Relaxed crystal structures

Cs2Co2O3(O2) (P21/c), relaxed in r2SCAN+U:
{"group": "P2_1/c", "cell": {"a": 6.157, "b": 5.704, "c": 10.457, "beta": 119.29}, "sites": [["Cs", "4e", 0.3546, 0.0548, 0.6147], ["Co", "4e", 0.0857, 0.5539, 0.3597], ["O", "2a", 0, 0, 0], ["O", "4e", 0.0842, 0.6533, 0.7996], ["O", "4e", 0.4172, 0.058, 0.9311]]}

CsCoO2 (Cc), relaxed in r2SCAN+U:
{"group": "Cc", "cell": {"a": 9.219, "b": 7.806, "c": 10.223, "beta": 110.48}, "sites": [["Co", "4a", -0.0714, 0.1184, 0.074], ["Co", "4a", 0.0795, -0.1111, -0.0457], ["O", "4a", -0.2455, 0.2505, 0.0066], ["O", "4a", -0.0736, -0.1274, 0.0313], ["O", "4a", 0.0826, 0.1273, -0.0122], ["O", "4a", 0.0078, 0.1404, 0.2598], ["Cs", "4a", -0.214, 0.3911, 0.3142], ["Cs", "4a", -0.269, -0.1143, 0.2083]]}

CoPd2O4 (Imma), relaxed in r2SCAN+U:
{"group": "Imma", "cell": {"a": 5.761, "b": 5.939, "c": 9.606}, "sites": [["Pd", "4d", 0.25, 0.25, 0.75], ["Pd", "4a", 0, 0, 0], ["Co", "4e", 0, 0.25, 0.3407], ["O", "8h", 0, -0.0225, 0.2115], ["O", "8i", 0.2323, 0.25, 0.0344]]}

CsCoO2 (P-1), relaxed in r2SCAN+U:
{"group": "P-1", "cell": {"a": 5.981, "b": 6.138, "c": 8.398, "alpha": 83.35, "beta": 89.46, "gamma": 83.4}, "sites": [["Cs", "2i", 0.0458, 0.2492, 0.3785], ["Cs", "2i", 0.4498, 0.7803, 0.8902], ["Co", "2i", 0.0254, 0.265, 0.8778], ["Co", "2i", 0.474, 0.6405, 0.356], ["O", "1a", 0, 0, 0], ["O", "1c", 0, 0.5, 0], ["O", "2i", 0.1914, 0.723, 0.2799], ["O", "2i", 0.2965, 0.2803, 0.7707], ["O", "2i", 0.4768, 0.6728, 0.5774]]}

LiCoSbO4 (Imma), relaxed in r2SCAN:
{"group": "Imma", "cell": {"a": 5.924, "b": 6.209, "c": 8.395}, "sites": [["Li", "4d", 0.25, 0.25, 0.75], ["Sb", "4a", 0, 0, 0], ["Co", "4e", 0, 0.25, 0.3552], ["O", "8h", 0, -0.013, 0.2286], ["O", "8i", 0.2275, 0.25, 0.001]]}

Cs3Co2O5 (C2), relaxed in r2SCAN+U:
{"group": "C2", "cell": {"a": 12.495, "b": 9.417, "c": 9.32, "beta": 128.6}, "sites": [["Cs", "2a", 0, 0, 0], ["Cs", "2b", 0, 0.0746, 0.5], ["Cs", "4c", 0.18, 0.6205, 0.4386], ["Cs", "4c", 0.1996, 0.3367, 0.1485], ["Co", "4c", 0.0812, 0.384, 0.7257], ["Co", "4c", 0.1217, 0.6853, 0.9681], ["O", "2a", 0, 0.6144, 0], ["O", "2b", 0, 0.4615, 0.5], ["O", "4c", 0.0262, 0.2794, 0.256], ["O", "4c", 0.0376, 0.8114, 0.79], ["O", "4c", 0.1719, 0.5402, 0.8959], ["O", "4c", 0.2366, 0.2596, 0.8157]]}

Ca7Co3O10 (P1), relaxed in r2SCAN+U:
{"group": "P1", "cell": {"a": 5.682, "b": 6.566, "c": 7.368, "alpha": 77.21, "beta": 82.4, "gamma": 106.4}, "sites": [["Co", "1a", 0, 0, 0], ["Co", "1a", 0.6406, 0.7094, 0.7969], ["Co", "1a", 0.2257, 0.8916, 0.6198], ["Ca", "1a", 0.8117, 0.0839, 0.402], ["Ca", "1a", 0.6077, 0.1851, 0.7987], ["Ca", "1a", 0.4068, 0.288, 0.1938], ["Ca", "1a", 0.2121, 0.3925, 0.6052], ["Ca", "1a", 0.0168, 0.4997, -0.0088], ["Ca", "1a", 0.8106, 0.6003, 0.3971], ["Ca", "1a", 0.4091, 0.7951, 0.1918], ["O", "1a", 0.1003, 0.943, 0.2698], ["O", "1a", 0.9284, 0.0198, 0.7091], ["O", "1a", 0.7173, 0.1393, 0.0935], ["O", "1a", 0.5016, 0.23, 0.5002], ["O", "1a", 0.29, 0.3116, 0.9041], ["O", "1a", 0.1077, 0.4417, 0.3019], ["O", "1a", 0.9032, 0.5606, 0.6969], ["O", "1a", 0.7157, 0.656, 0.0813], ["O", "1a", 0.4983, 0.7466, 0.5105], ["O", "1a", 0.3382, 0.8297, 0.8776]]}

Ca7Mg3O10 (P1), relaxed in r2SCAN+U:
{"group": "P1", "cell": {"a": 5.672, "b": 6.582, "c": 7.367, "alpha": 77.3, "beta": 82.31, "gamma": 106.64}, "sites": [["Mg", "1a", 0, 0, 0], ["Mg", "1a", 0.6321, 0.7207, 0.7987], ["Mg", "1a", 0.2225, 0.914, 0.6255], ["Ca", "1a", 0.8203, 0.1123, 0.4038], ["Ca", "1a", 0.6183, 0.2163, 0.7998], ["Ca", "1a", 0.4169, 0.3162, 0.1958], ["Ca", "1a", 0.2179, 0.4186, 0.6075], ["Ca", "1a", 0.0246, 0.5229, -0.0041], ["Ca", "1a", 0.816, 0.6255, 0.4004], ["Ca", "1a", 0.4148, 0.8226, 0.1975], ["O", "1a", 0.1093, 0.9718, 0.2727], ["O", "1a", 0.9271, 0.046, 0.7153], ["O", "1a", 0.7374, 0.1622, 0.0917], ["O", "1a", 0.504, 0.2534, 0.5026], ["O", "1a", 0.344, 0.3933, 0.8925], ["O", "1a", 0.1157, 0.4694, 0.3045], ["O", "1a", 0.9205, 0.5952, 0.6957], ["O", "1a", 0.7222, 0.6837, 0.0837], ["O", "1a", 0.5048, 0.7753, 0.521], ["O", "1a", 0.3112, 0.8777, 0.8919]]}

NaCoSbO4 (Imma), relaxed in r2SCAN+U:
{"group": "Imma", "cell": {"a": 6.012, "b": 6.316, "c": 8.915}, "sites": [["Na", "4d", 0.25, 0.25, 0.75], ["Sb", "4a", 0, 0, 0], ["Co", "4e", 0, 0.25, 0.3485], ["O", "8h", 0, 0.0032, 0.2151], ["O", "8i", 0.2261, 0.25, 0.0045]]}
